Crystal record: Ni5TiS2 (I4/mmm)

Ni5TiS2 was built from Ni5GeS2 (I4/mmm; itself a constructed crystal) by replacing Ge by Ti.

We optimised the atoms and lattice with plane-wave r2SCAN+rVV10 in VASP, keeping the symmetry. We then ran N12 (VASP) on the result.

Computing times, on virtual CPUs of a shared Intel Xeon server
Method | k-points | One run
r2SCAN+rVV10 (VASP) | 9×9×9 | not given
N12 (VASP) | 9×9×9 | not given
PBEsol+DMFT (w2dynamics) | 10×10×10 | 15 min on 8 CPUs
One run is the wall time to compute the 8-atom cell from scratch, at fixed geometry with those k-points, plus any analysis of its bands, orbitals and charges, which differs between methods. DMFT's k-points and times are for primitive cells, which can have fewer atoms, and one run covers its bands and all the iterations of its loop.

The properties listed below are for a state with no moment on Ni. The formation energy's elemental references include the S8 molecule. N12 is a nonseparable gradient functional of the Minnesota family, fitted to molecules and solids. The density of states is a broadened average over interpolated bands, and can be 20% or more from the value at the Fermi level itself.

The crystal is tetragonal (I4/mmm). Its primitive cell in extended XYZ format, in Å:
8
Lattice="0 -3.5562 0 -3.5562 0 0 1.7781 -1.7781 -8.5797" pbc="T T T"
S -1.778 -1.778 -5.49
S 0 -3.556 -3.09
Ni 0 0 0
Ni -1.778 -3.556 -6.788
Ni 0 -1.778 -1.791
Ni 0 -1.778 -6.788
Ni -1.778 -3.556 -1.791
Ti -1.778 -1.778 0

Property | Method and value
Formation energy (eV/atom) | r2SCAN+rVV10 gives −0.498
Volume per atom (Å³) | r2SCAN+rVV10 gives 13.56
Density of states at E_F (states/eV per atom) | r2SCAN+rVV10 gives 0.58, N12 gives 0.64

It has no band gap in r2SCAN+rVV10, and the states at the Fermi level are mainly Ni d. Dynamical mean-field theory (PBEsol+DMFT in w2dynamics; U = 8.5 eV and J = 0.93 eV on Ni d; U = 3.7 eV and J = 0.57 eV on Ti d; a static U of 3 eV on S p) describes the paramagnet at 600 K. Such results depend on U and J, and some true Mott insulators stay metals. The paramagnet is a Fermi liquid. It has a mass enhancement of 1.3 and no large unscreened d moment.